Relaxed structures: FeBi2O6

In FeBi2O6, one Bi atom in 8 was replaced by Si, Ti or As. All runs used one cell of 36 atoms, in which the atoms and the lattice relaxed.

FeBi2O6 (P42/mnm), spin-polarized, relaxed in r2SCAN:
{"group": "P4_2/mnm", "cell": {"a": 4.871, "c": 9.887}, "sites": [["Bi", "4e", 0, 0, 0.3334], ["Fe", "2a", 0, 0, 0], ["O", "4f", 0.2049, 0.7951, 0.5], ["O", "8j", 0.1874, 0.8126, 0.1574]]}

Si substituting for Bi in FeBi2O6 (P42/mnm), 1 in 8, spin-polarized, relaxed in r2SCAN:
36
Lattice="-4.7853 4.7871 -0.0112 -4.9308 -4.9337 0.0348 4.8338 0.0267 9.6126" pbc="T T T"
O -3.455 -3.455 0.092
O -6.334 -1.549 0.053
O -1.444 -1.453 0.1
O -3.398 1.399 0.069
Fe -0.007 0.01 0.156
O -3.976 -0.978 1.542
O -5.773 0.81 1.542
Bi -2.462 -2.457 1.676
Bi -2.394 2.421 1.666
O -0.785 0.85 1.823
O -3.923 4.023 1.784
Si 0.242 0.248 3.149
Bi -4.853 -0.063 3.212
O -3.492 -3.47 3.279
O -6.347 -1.582 3.318
O -3.345 1.425 3.299
O -1.683 -1.68 3.428
O 0.882 -0.856 4.315
O -0.861 0.911 4.379
Fe -2.283 2.306 4.744
Fe -2.544 -2.541 4.798
O -3.906 -1.162 4.784
O -5.951 0.879 4.78
O -1.676 -1.672 6.136
Bi -0.023 -0.127 6.107
O 1.527 1.529 6.143
O -3.285 1.465 6.282
O -1.5 3.254 6.304
Bi -4.879 -0.099 6.494
Bi -2.532 -2.539 8.032
Bi -2.392 2.35 8.038
O -0.926 0.879 8.136
O 0.925 -0.965 8.16
O -1.007 -4 8.302
O -3.988 -1.013 8.287
Fe -0.036 -0.061 9.548

Si substituting for Bi in FeBi2O6 (P42/mnm), 1 in 8, spin-polarized, relaxed in PBEsol (doubtful):
36
Lattice="-4.8846 4.8664 0.0274 -4.9032 -4.8851 0.0633 4.8031 -0.0268 9.4262" pbc="T T T"
O -3.546 -3.565 0.137
O -1.302 -1.283 0.175
Fe 0.029 0.004 0.218
O -4.004 -0.905 1.414
O -5.783 0.897 1.409
Bi -2.45 -2.438 1.628
Bi -2.436 2.385 1.615
O -0.711 0.857 1.755
O -4.033 4.097 1.806
Si 0.257 0.219 3.101
Bi -4.918 -0.013 3.188
O -3.428 -3.462 3.307
O -1.67 -1.658 3.425
O -6.488 -1.551 3.433
O -3.373 1.53 3.385
O -0.868 0.82 4.268
O 0.889 -0.893 4.361
Fe -2.537 -2.513 4.714
Fe -2.597 2.564 4.682
O -3.873 -1.208 4.783
O -6.089 1.034 4.808
O -3.389 1.599 6.031
O -1.625 3.312 6.045
O -1.667 -1.627 6.1
Bi -0.139 -0.03 6.061
O 1.48 1.473 6.087
Bi -4.939 -0.029 6.441
Bi -2.548 -2.51 7.941
Bi -2.506 2.452 7.896
O 0.723 -0.931 7.958
O -0.997 0.817 7.976
O -0.97 -4.041 8.305
O -4.104 -0.955 8.348
Fe -0.115 -0.052 9.317
O 1.19 1.213 9.389
O -1.388 -1.325 9.459

Ti substituting for Bi in FeBi2O6 (P42/mnm), 1 in 8, spin-polarized, relaxed in r2SCAN:
36
Lattice="-4.8374 4.8374 0 -4.8448 -4.8448 0 4.8411 0.0037 9.7425" pbc="T T T"
O -6.276 -1.439 0.032
O -3.406 1.431 0.032
O -3.417 -3.417 0.107
O -1.427 -1.427 0.107
Fe 0 0 0.15
O -3.929 -0.916 1.578
O -5.753 0.909 1.578
Bi -2.419 2.419 1.644
Bi -2.422 -2.422 1.721
O -0.893 0.893 1.684
O -3.945 3.945 1.684
Bi -4.841 -0.004 3.243
O -6.333 -1.496 3.303
Ti 0 0 3.296
O -3.349 1.488 3.303
O -3.355 -3.355 3.379
O -1.489 -1.489 3.379
O 0.969 -0.969 4.574
O -0.969 0.969 4.574
Fe -2.422 -2.422 4.845
Fe -2.419 2.419 4.838
O -3.87 -0.975 4.858
O -5.812 0.967 4.858
O -3.286 -3.286 6.2
O -1.559 -1.559 6.2
Bi 0 0 6.349
O -3.323 1.514 6.403
O -1.514 3.323 6.403
Bi -4.841 -0.004 6.525
Bi -2.422 -2.422 8.094
O -0.896 -3.949 8.249
O -3.949 -0.896 8.249
Bi -2.419 2.419 8.186
O 0.926 -0.926 8.274
O -0.926 0.926 8.274
Fe 0 0 9.706

Ti substituting for Bi in FeBi2O6 (P42/mnm), 1 in 8, spin-polarized, relaxed in PBEsol (doubtful):
36
Lattice="-4.813 4.813 0 -4.822 -4.822 0 4.8175 0.0045 9.6595" pbc="T T T"
O -6.125 -1.312 0.004
O -3.51 1.303 0.004
O -3.502 -3.502 0.104
O -1.32 -1.32 0.104
Fe 0 0 0.135
O -3.939 -0.883 1.439
O -5.696 0.874 1.439
Bi -2.407 2.406 1.602
Bi -2.411 -2.411 1.674
O -0.822 0.822 1.65
O -3.991 3.991 1.65
Bi -4.817 -0.004 3.232
Ti 0 0 3.249
O -3.342 -3.342 3.397
O -6.35 -1.537 3.385
O -1.48 -1.48 3.397
O -3.285 1.528 3.385
O 1.017 -1.017 4.541
O -1.017 1.017 4.541
Fe -2.406 2.406 4.749
Fe -2.411 -2.411 4.782
O -3.716 -1.106 4.814
O -5.919 1.097 4.814
O -3.262 1.551 6.124
O -1.551 3.262 6.124
O -3.27 -3.27 6.186
O -1.552 -1.552 6.186
Bi 0 0 6.319
Bi -4.817 -0.004 6.484
Bi -2.411 -2.411 8.045
Bi -2.406 2.406 8.063
O 0.86 -0.86 8.26
O -0.86 0.86 8.26
O -0.873 -3.949 8.391
O -3.949 -0.873 8.391
Fe 0 0 9.626

As substituting for Bi in FeBi2O6 (P42/mnm), 1 in 8, spin-polarized, relaxed in r2SCAN:
36
Lattice="-4.8246 4.8246 0 -4.8281 -4.8281 0 4.8263 0.0018 9.7787" pbc="T T T"
O -3.4 -3.4 0.085
O -6.251 -1.427 0.116
O -1.428 -1.428 0.085
Fe 0 0 0.072
O -3.402 1.423 0.116
O -3.916 -0.913 1.596
O -5.737 0.909 1.596
Bi -2.414 -2.414 1.702
Bi -2.412 2.412 1.701
O -0.849 0.849 1.799
O -3.975 3.975 1.799
As 0 0 3.209
O -3.427 -3.427 3.279
O -6.314 -1.49 3.341
O -1.401 -1.401 3.279
Bi -4.826 -0.002 3.256
O -3.338 1.486 3.341
O 0.901 -0.901 4.537
O -0.901 0.901 4.537
O -3.825 -1.003 4.815
O -5.828 1 4.815
Fe -2.414 -2.414 4.88
Fe -2.412 2.412 4.853
O -1.521 -1.521 6.313
O 1.521 1.521 6.313
Bi 0 0 6.351
O -3.29 1.535 6.351
O -1.535 3.29 6.351
Bi -4.826 -0.002 6.544
Bi -2.414 -2.414 8.171
Bi -2.412 2.412 8.182
O 0.906 -0.906 8.275
O -0.906 0.906 8.275
O -0.897 -3.931 8.393
O -3.931 -0.897 8.393
Fe 0 0 9.739

As substituting for Bi in FeBi2O6 (P42/mnm), 1 in 8, spin-polarized, relaxed in PBEsol (doubtful):
36
Lattice="-4.8942 4.8942 0 -4.8269 -4.8269 0 4.8605 -0.0336 9.6027" pbc="T T T"
O -3.524 -3.524 0.111
O -1.303 -1.303 0.111
Fe 0 0 0.155
O -3.962 -0.865 1.423
O -5.76 0.933 1.423
Bi -2.413 -2.413 1.639
Bi -2.447 2.447 1.625
O -0.82 0.82 1.741
O -4.074 4.074 1.741
Bi -4.861 0.034 3.202
As 0 0 3.175
O -3.358 -3.358 3.33
O -1.469 -1.469 3.33
O -6.389 -1.495 3.417
O -3.332 1.562 3.417
O 0.903 -0.903 4.457
O -0.903 0.903 4.457
Fe -2.447 2.447 4.744
Fe -2.413 -2.413 4.753
O -3.727 -1.1 4.793
O -5.994 1.167 4.793
O -1.545 -1.545 6.146
O 1.545 1.545 6.146
O -3.306 1.588 6.11
O -1.588 3.306 6.11
Bi 0 0 6.248
Bi -4.861 0.034 6.46
Bi -2.413 -2.413 8.018
Bi -2.447 2.447 8.014
O 0.875 -0.875 8.164
O -0.875 0.875 8.164
O -0.843 -3.984 8.37
O -3.984 -0.843 8.37
Fe 0 0 9.511
O -1.28 -1.28 9.589
O 1.28 1.28 9.589
